Relaxed surfaces of ScAl4Cu (I4/mmm)

Miller indices refer to the conventional cell with roughly a = 4.0 Å, c = 23.0 Å. A slab's termination, or an adsorbate's site, needn't be the most stable one. Unless it was free, the lattice is the bulk crystal's, which may come from another functional.

A (116) slab (40 Al, 10 Cu and 10 Sc atoms), relaxed in r2SCAN:
60
Lattice="5.7448 0 0 0 14.3233 0 0 0 24.478" pbc="T T F"
Al 0 4.056 7.45
Al 1.508 1.435 7.473
Al 4.237 1.435 7.473
Al 1.425 6.51 7.473
Al 4.319 6.51 7.473
Sc 2.872 3.998 7.597
Al 2.872 9.14 7.631
Al 1.461 11.579 7.731
Al 4.284 11.579 7.731
Cu 2.872 13.584 7.686
Sc 0 9.044 7.763
Cu 0 13.766 7.768
Al 1.426 14.094 9.774
Al 4.319 14.094 9.774
Sc 0 2.315 9.904
Al 2.872 2.278 9.86
Al 1.422 4.837 9.897
Al 4.323 4.837 9.897
Cu 0 11.89 9.85
Al 0 7.303 9.978
Sc 2.872 7.34 10.007
Cu 2.872 12.044 10.023
Al 1.435 9.868 10.111
Al 4.31 9.868 10.111
Cu 2.872 10.168 12.135
Al 1.44 12.358 12.057
Al 4.305 12.358 12.057
Al 0 0.563 12.174
Sc 2.872 0.569 12.197
Al 1.436 3.091 12.239
Al 4.309 3.091 12.239
Sc 0 5.613 12.281
Al 2.872 5.619 12.304
Cu 0 10.337 12.343
Al 1.433 8.147 12.421
Al 4.312 8.147 12.421
Al 1.438 10.637 14.367
Al 4.307 10.637 14.367
Cu 0 8.461 14.455
Sc 0 13.165 14.471
Al 2.872 13.202 14.5
Al 1.451 1.345 14.581
Al 4.294 1.345 14.581
Al 0 3.903 14.618
Sc 2.872 3.867 14.574
Cu 2.872 8.615 14.628
Al 1.447 6.411 14.704
Al 4.298 6.411 14.704
Cu 2.872 6.739 16.71
Al 1.411 8.925 16.747
Al 4.333 8.925 16.747
Sc 2.872 11.461 16.715
Cu 0 6.921 16.792
Al 0 11.365 16.847
Sc 0 2.183 16.881
Al 2.872 2.125 17.028
Al 1.364 4.747 17.005
Al 4.381 4.747 17.005
Al 1.447 13.995 17.005
Al 4.298 13.995 17.005

A (118) slab (48 Al, 12 Cu and 12 Sc atoms), relaxed in r2SCAN with the first 29 atoms held:
72
Lattice="5.7448 0 0 2.8724 16.2146 0 0 0 26.6043" pbc="T T F"
Sc 2.872 13.606 11.047
Al 5.745 13.596 11.037
Cu 2.872 1.915 11.519
Al 4.309 16.087 11.504
Al 7.181 16.087 11.504
Cu 5.745 2.088 11.692
Al 1.436 4.13 11.708
Al 4.309 4.13 11.708
Sc 2.872 6.611 12.164
Al 5.745 6.621 12.174
Al 4.309 9.091 12.619
Al 7.181 9.091 12.619
Al 2.872 11.56 13.064
Sc 5.745 11.571 13.074
Al 4.309 14.052 13.53
Al 7.181 14.052 13.53
Cu 2.872 16.094 13.546
Cu 2.872 0.052 13.719
Al 1.436 2.094 13.734
Al 4.309 2.094 13.734
Al 2.872 4.586 14.201
Sc 5.745 4.576 14.191
Al 1.436 7.055 14.646
Al 4.309 7.055 14.646
Sc 2.872 9.535 15.101
Al 5.745 9.525 15.09
Al 4.309 12.017 15.557
Al 7.181 12.017 15.557
Cu 5.745 14.059 15.572
Cu 2.872 6.185 7.429
Al 1.473 4.199 7.531
Al 4.272 4.199 7.531
Al 1.472 8.298 7.616
Al 4.273 8.298 7.616
Cu 5.745 6.29 7.653
Al 5.745 10.785 7.991
Sc 2.872 10.715 8.176
Al 4.323 13.185 8.425
Al 7.166 13.185 8.425
Al 2.872 15.717 8.951
Sc 5.745 15.621 9.058
Al 1.443 1.883 9.368
Al 4.302 1.883 9.368
Cu 5.745 3.911 9.517
Cu 2.872 4.075 9.721
Al 1.435 6.179 9.678
Al 4.31 6.179 9.678
Al 2.872 8.645 10.12
Sc 5.745 8.669 10.192
Al 4.337 11.163 10.574
Al 7.152 11.163 10.574
Al 1.442 0.036 15.777
Al 4.303 0.036 15.777
Cu 2.872 14.218 15.763
Sc 2.872 2.535 16.205
Al 5.745 2.578 16.274
Al 1.422 5.012 16.705
Al 4.323 5.012 16.705
Sc 5.745 7.498 17.173
Al 2.872 7.556 17.199
Al 4.38 10.062 17.6
Al 7.11 10.062 17.6
Cu 2.872 12.069 17.58
Cu 5.745 12.227 17.703
Al 4.335 14.224 17.896
Al 7.155 14.224 17.896
Sc 5.745 0.501 18.201
Al 2.872 0.426 18.324
Al 1.436 2.946 18.809
Al 4.309 2.946 18.809
Al 5.745 5.232 19.118
Sc 2.872 5.458 19.125

A (114) slab (64 Al, 16 Cu and 16 Sc atoms), relaxed in r2SCAN:
96
Lattice="5.7448 0 0 0 25.6051 0 0 0 25.1679" pbc="T T F"
Al 1.461 0.402 7.465
Al 4.284 0.402 7.465
Al 0 10.692 7.714
Al 2.872 23.647 7.678
Sc 2.872 10.875 7.769
Sc 0 23.629 7.872
Al 1.485 8.385 8.21
Al 4.26 8.385 8.21
Al 1.371 21.147 8.198
Al 4.374 21.147 8.198
Cu 2.872 6.318 8.781
Cu 0 19.079 8.829
Cu 0 6.459 8.866
Cu 2.872 19.278 8.893
Al 1.463 4.36 9.232
Al 4.282 4.36 9.232
Al 1.419 17.132 9.206
Al 4.325 17.132 9.206
Al 2.872 1.904 9.296
Al 0 14.732 9.511
Sc 0 1.822 9.605
Sc 2.872 14.63 9.605
Al 1.419 12.16 9.857
Al 4.326 12.16 9.857
Al 1.458 24.933 9.984
Al 4.287 24.933 9.984
Al 2.872 9.643 10.39
Al 0 22.414 10.42
Sc 0 9.668 10.496
Sc 2.872 22.461 10.459
Al 1.417 7.167 10.779
Al 4.327 7.167 10.779
Al 1.446 19.964 10.801
Al 4.299 19.964 10.801
Cu 2.872 17.82 11.229
Cu 0 5.028 11.252
Cu 2.872 5.226 11.424
Cu 0 17.995 11.398
Al 1.44 3.081 11.793
Al 4.305 3.081 11.793
Al 1.437 15.873 11.818
Al 4.308 15.873 11.818
Sc 2.872 0.573 12.132
Sc 0 13.342 12.122
Al 2.872 13.34 12.14
Al 0 0.572 12.155
Al 1.449 10.879 12.564
Al 4.296 10.879 12.564
Al 1.449 23.662 12.604
Al 4.296 23.662 12.604
Al 0 8.364 13.013
Sc 2.872 8.363 13.036
Sc 0 21.199 13.046
Al 2.872 21.201 13.028
Al 1.44 5.855 13.375
Al 4.305 5.855 13.375
Al 1.437 18.668 13.35
Al 4.308 18.668 13.35
Cu 2.872 3.71 13.744
Cu 0 16.546 13.77
Cu 0 3.908 13.916
Cu 2.872 16.72 13.938
Al 1.417 1.769 14.389
Al 4.327 1.769 14.389
Al 1.446 14.577 14.367
Al 4.299 14.577 14.367
Al 0 12.127 14.748
Sc 2.872 12.08 14.708
Sc 0 24.873 14.672
Al 2.872 24.898 14.778
Al 1.458 9.608 15.183
Al 4.287 9.608 15.183
Al 1.419 22.381 15.311
Al 4.326 22.381 15.311
Sc 0 7.114 15.563
Sc 2.872 19.911 15.563
Al 0 19.809 15.657
Al 1.463 4.576 15.936
Al 4.282 4.576 15.936
Al 2.872 7.032 15.872
Al 1.419 17.409 15.962
Al 4.325 17.409 15.962
Cu 0 2.477 16.302
Cu 2.872 15.263 16.274
Cu 0 15.462 16.339
Cu 2.872 2.618 16.387
Al 1.485 0.551 16.958
Al 4.26 0.551 16.958
Al 1.371 13.394 16.97
Al 4.374 13.394 16.97
Sc 0 10.912 17.296
Sc 2.872 23.666 17.399
Al 2.872 10.894 17.49
Al 0 23.849 17.454
Al 1.461 8.534 17.703
Al 4.284 8.534 17.703

A (001) slab (8 Al, 2 Cu and 2 Sc atoms), relaxed in r2SCAN with the first 4 atoms held:
12
Lattice="4.0622 0 0 0 4.0622 0 0 0 24.2668" pbc="T T F"
Sc 0 0 11.594
Al 2.031 2.031 11.58
Al 2.031 0 13.669
Al 0 2.031 13.669
Sc 0 0 7.418
Al 2.031 2.031 7.571
Al 2.031 0 9.5
Al 0 2.031 9.5
Cu 0 0 15.138
Cu 2.031 2.031 15.318
Al 2.031 0 16.869
Al 0 2.031 16.869
